Relaxed surfaces of DyAlB4 (Cmmm)

Miller indices refer to the conventional cell with roughly a = 7.4 Å, b = 9.4 Å, c = 3.6 Å. A slab's termination, or an adsorbate's site, needn't be the most stable one. Unless it was free, the lattice is the bulk crystal's, which may come from another functional.

A (001) slab (6 Al, 24 B and 6 Dy atoms), relaxed in r2SCAN:
36
Lattice="5.9456 0 0 -1.423 5.7728 0 0 0 25.9792" pbc="T T F"
Al 0.741 0.949 7.849
Dy 0.796 4.035 7.863
B 2.192 0.349 9.488
B 5.245 0.521 9.472
B -0.194 2.199 9.484
B 1.722 2.192 9.472
B 2.81 3.605 9.456
B 4.68 3.565 9.454
B -0.761 5.226 9.492
B 2.341 5.381 9.482
Al 0.818 1.041 11.209
Dy 3.728 1.738 11.153
Al 3.704 4.726 11.185
Dy 0.793 4.036 11.25
B 2.179 0.363 12.988
B 5.268 0.53 12.972
B -0.169 2.2 12.991
B 1.713 2.185 12.996
B 2.81 3.588 12.984
B 4.691 3.573 12.988
B -0.746 5.242 13.008
B 2.344 5.41 12.991
Dy 3.73 1.736 14.729
Al 0.819 1.047 14.794
Dy 0.795 4.035 14.826
Al 3.705 4.732 14.77
B 2.181 0.392 16.498
B 5.283 0.547 16.487
B -0.157 2.207 16.525
B 1.713 2.167 16.524
B 2.801 3.581 16.507
B 4.716 3.574 16.495
B -0.722 5.252 16.507
B 2.331 5.424 16.491
Dy 3.727 1.738 18.116
Al 3.781 4.824 18.13

A (001) slab (6 Al, 24 B and 6 Dy atoms), relaxed in r2SCAN with the first 12 atoms held:
36
Lattice="5.9456 0 0 -1.423 5.7728 0 0 0 24.206" pbc="T T F"
B 2.179 0.362 11.216
B 5.269 0.53 11.216
B -0.17 2.202 11.216
B 1.71 2.183 11.216
B 2.813 3.59 11.216
B 4.692 3.57 11.216
B -0.746 5.243 11.216
B 2.344 5.41 11.216
Al 0.814 1.039 12.99
Dy 3.733 1.734 12.99
Dy 0.79 4.039 12.99
Al 3.709 4.734 12.99
B 2.175 0.373 7.813
B 5.271 0.528 7.787
B -0.159 2.201 7.813
B 1.705 2.176 7.783
B 2.817 3.596 7.783
B 4.681 3.571 7.813
B -0.749 5.245 7.787
B 2.347 5.4 7.813
Dy 3.729 1.737 9.343
Dy 0.794 4.036 9.343
Al 0.812 1.037 9.439
Al 3.71 4.736 9.439
B 2.183 0.363 14.774
B 5.262 0.536 14.757
B -0.17 2.206 14.774
B 1.72 2.195 14.774
B 2.803 3.577 14.774
B 4.692 3.567 14.774
B -0.739 5.237 14.757
B 2.34 5.41 14.774
Al 0.817 1.043 16.543
Dy 3.738 1.729 16.509
Dy 0.784 4.043 16.509
Al 3.706 4.73 16.543

A (221) slab (10 Al, 40 B and 10 Dy atoms), relaxed in r2SCAN:
60
Lattice="5.9456 0 0 1.423 9.1451 0 0 0 25.386" pbc="T T F"
B 1.405 0.919 7.839
B 3.021 0.9 7.851
Al 2.199 3.046 7.943
B 2.121 5.464 7.919
Dy 3.66 7.509 7.982
B 5.181 5.287 8.127
Al 6.567 7.011 8.155
Dy 5.171 2.555 8.437
B 3.607 4.819 8.457
B 0.153 0.038 8.648
B 0.751 4.713 8.583
B 4.267 0.001 8.653
B 1.267 3.626 9.939
B 3.116 3.635 9.946
B 2.101 8.109 9.992
Al 2.219 5.764 10.138
B 5.2 7.991 10.146
Dy 2.226 1.098 10.314
Al 5.133 0.632 10.714
Dy 5.157 5.313 10.725
B 3.609 7.545 10.695
B 6.695 7.442 10.823
B 4.236 2.731 10.975
B 6.114 2.755 10.969
B 3.137 6.397 12.148
B 1.254 6.383 12.154
B 0.671 1.709 12.286
B 3.772 1.599 12.409
Al 2.238 8.492 12.379
Dy 2.215 3.854 12.471
Dy 5.154 8.042 12.915
B 2.174 1.151 12.977
Al 5.131 3.403 13.007
B 5.274 1.042 13.1
B 4.232 5.498 13.238
B 6.115 5.513 13.232
B 1.71 0.02 14.411
B 7.2 9.141 14.417
B 6.619 4.454 14.563
Al 0.812 2.118 14.671
B 3.759 4.351 14.691
Dy 2.211 6.583 14.661
Dy 3.72 1.652 15.072
B 2.169 3.904 15.24
Al 5.149 6.132 15.248
B 5.267 3.787 15.394
B 4.252 8.261 15.44
B 6.102 8.269 15.447
B 1.678 2.75 16.733
B 5.792 2.713 16.738
B 6.618 7.182 16.803
Dy 0.775 0.195 16.949
B 3.761 7.076 16.929
Al 0.801 4.885 17.231
B 2.188 6.608 17.259
Dy 3.708 4.386 17.404
Al 5.169 8.85 17.443
B 4.541 1.832 17.547
B 2.925 1.85 17.535
B 5.247 6.432 17.467

A (131) slab (10 Al, 40 B and 10 Dy atoms), relaxed in r2SCAN:
60
Lattice="6.9229 0 0 -2.0674 7.8792 0 0 0 25.355" pbc="T T F"
B 3.687 1.624 7.848
B 4.938 0.619 7.851
Al 5.642 2.74 7.891
B 0.432 4.337 7.868
Dy 0.609 6.981 7.944
B 4.849 6.316 8.148
Dy 3.071 4.265 8.336
Al 0.157 0.594 8.478
B -1.16 4.927 8.458
B 3.299 6.964 8.579
B 2.201 1.687 8.688
B 0.895 2.881 8.661
B 5.368 3.705 9.949
B 2.281 6.341 9.941
B -0.247 2.549 9.961
Al 0.506 4.786 10.045
B 1.8 0.509 10.167
Dy 4.46 1.174 10.307
Dy 4.936 6.311 10.704
B 0.657 6.978 10.672
Al 1.927 2.68 10.812
B 0.182 1.123 10.875
B 2.698 4.918 10.896
B 3.984 3.733 10.971
B 0.255 5.797 12.123
B 6.177 0.51 12.241
B 1.555 4.631 12.156
Al 2.333 6.849 12.267
B 3.592 2.578 12.401
Dy -0.672 3.242 12.465
Dy 1.895 0.492 12.89
B 4.553 1.156 12.955
B 1.968 3.223 13.114
Al 3.744 4.763 13.088
B -1.1 5.816 13.232
B 4.523 6.981 13.199
B 4.161 0 14.384
Al 6.218 1.054 14.543
B 1.04 2.61 14.48
B 3.38 6.694 14.459
B 5.42 4.635 14.683
Dy 1.141 5.301 14.651
Dy 3.685 2.559 15.048
B -0.578 3.224 15.188
Al -1.351 6.827 15.31
B 2.777 0.028 15.406
B 1.469 1.185 15.394
B 3.797 5.271 15.414
B 0.327 0.853 16.694
B 5.944 2.046 16.667
B 2.778 4.648 16.776
Al 1.065 3.139 16.877
B 0.315 6.685 16.897
Dy 3.007 7.347 17.019
B 1.228 5.297 17.207
Dy 5.469 4.631 17.411
Al 2.503 0.994 17.464
B 4.458 2.109 17.507
B 3.207 3.115 17.504
B -1.277 7.275 17.487

A (201) slab (10 Al, 40 B and 10 Dy atoms), relaxed in r2SCAN:
60
Lattice="6.9229 0 0 0.5946 6.8973 0 0 0 28.0857" pbc="T T F"
Al 6.629 6.082 8.012
B 1.818 1.668 8.193
B 5.057 4.64 8.451
B 2.784 0.569 8.855
Dy 4.981 2.101 8.915
B 0.806 2.725 8.855
Dy 2.521 4.782 8.915
B 6.735 4.131 9.076
B 4.694 6.355 9.076
B 2.41 2.211 9.736
Al 0.626 0.574 9.772
B 7.165 5.396 10.226
B 5.992 6.675 10.226
Al 4.986 4.575 10.62
B 3.334 3.059 10.864
B 5.855 1.053 11.338
B 1.552 5.743 11.338
Dy 3.186 0.389 11.53
Dy 0.662 3.141 11.53
B 4.941 2.504 11.633
B 2.919 4.708 11.633
B 0.567 0.52 12.109
Al 6.404 5.875 12.416
B 5.368 3.756 12.786
B 4.203 5.025 12.786
Al 3.178 2.916 13.128
B 1.504 1.38 13.381
B 6.665 4.084 13.906
B 4.641 6.29 13.906
Dy 5.794 1.482 14.043
Dy 1.974 5.645 14.043
B 3.127 0.837 14.179
B 1.103 3.044 14.179
B 6.264 5.748 14.705
Al 4.59 4.211 14.958
B 3.565 2.102 15.3
B 2.4 3.372 15.3
Al 1.364 1.252 15.67
B 7.201 6.607 15.977
B 4.849 2.419 16.453
B 2.827 4.624 16.453
Dy 7.107 3.987 16.556
Dy 4.582 6.738 16.556
B 6.216 1.384 16.748
B 1.913 6.074 16.748
B 4.434 4.068 17.222
Al 2.782 2.553 17.465
B 1.777 0.452 17.86
B 0.603 1.731 17.859
B 5.358 4.916 18.35
Al 7.143 6.553 18.314
B 3.074 0.772 19.01
B 1.033 2.996 19.01
Dy 5.247 2.345 19.171
B 6.963 4.402 19.231
Dy 2.787 5.026 19.171
B 4.984 6.559 19.231
B 2.711 2.488 19.635
B 5.95 5.459 19.893
Al 1.139 1.045 20.073

A (111) slab (8 Al, 32 B and 8 Dy atoms), relaxed in r2SCAN with the first 20 atoms held:
48
Lattice="5.9456 0 0 1.423 6.7751 0 0 0 27.2515" pbc="T T F"
B 0.677 1.38 11.381
B 3.767 1.237 11.469
B 2.179 0.619 11.849
B 5.269 0.476 11.936
Dy 2.213 3.334 12.262
Al 5.132 2.741 12.626
B 1.253 5.827 12.812
B 3.133 5.843 12.801
B 4.236 4.644 13.538
B 6.115 4.661 13.528
Al 0.814 0.971 13.713
Dy 3.733 0.379 14.077
B 6.622 3.236 14.403
B 3.767 3.093 14.491
B 2.179 2.476 14.87
B 5.269 2.333 14.958
Dy 2.213 5.19 15.284
Al 5.132 4.598 15.648
B 1.71 0.925 15.823
B 5.776 0.908 15.833
Al 2.177 4.267 7.689
Dy 5.148 3.561 8.108
B 2.102 6.366 8.556
B 5.153 6.08 8.667
B 6.672 5.437 8.912
B 3.59 5.565 8.859
Dy 2.222 1.444 9.254
Al 5.103 0.854 9.427
B 1.259 3.941 9.771
B 3.102 3.961 9.785
B 4.236 2.755 10.471
B 6.107 2.793 10.481
Al 2.224 5.891 10.736
Dy 5.148 5.279 11.122
B 4.236 6.485 16.545
B 6.118 6.499 16.548
Al 0.816 2.838 16.768
Dy 3.717 2.263 16.997
B 6.631 5.089 17.521
B 3.76 4.906 17.562
B 2.182 4.29 17.917
B 5.257 4.139 18.023
Dy 0.83 0.272 18.332
Al 5.151 6.357 18.623
B 1.727 2.719 18.791
B 5.876 2.672 18.836
B 2.98 1.638 19.358
B 4.548 1.86 19.39
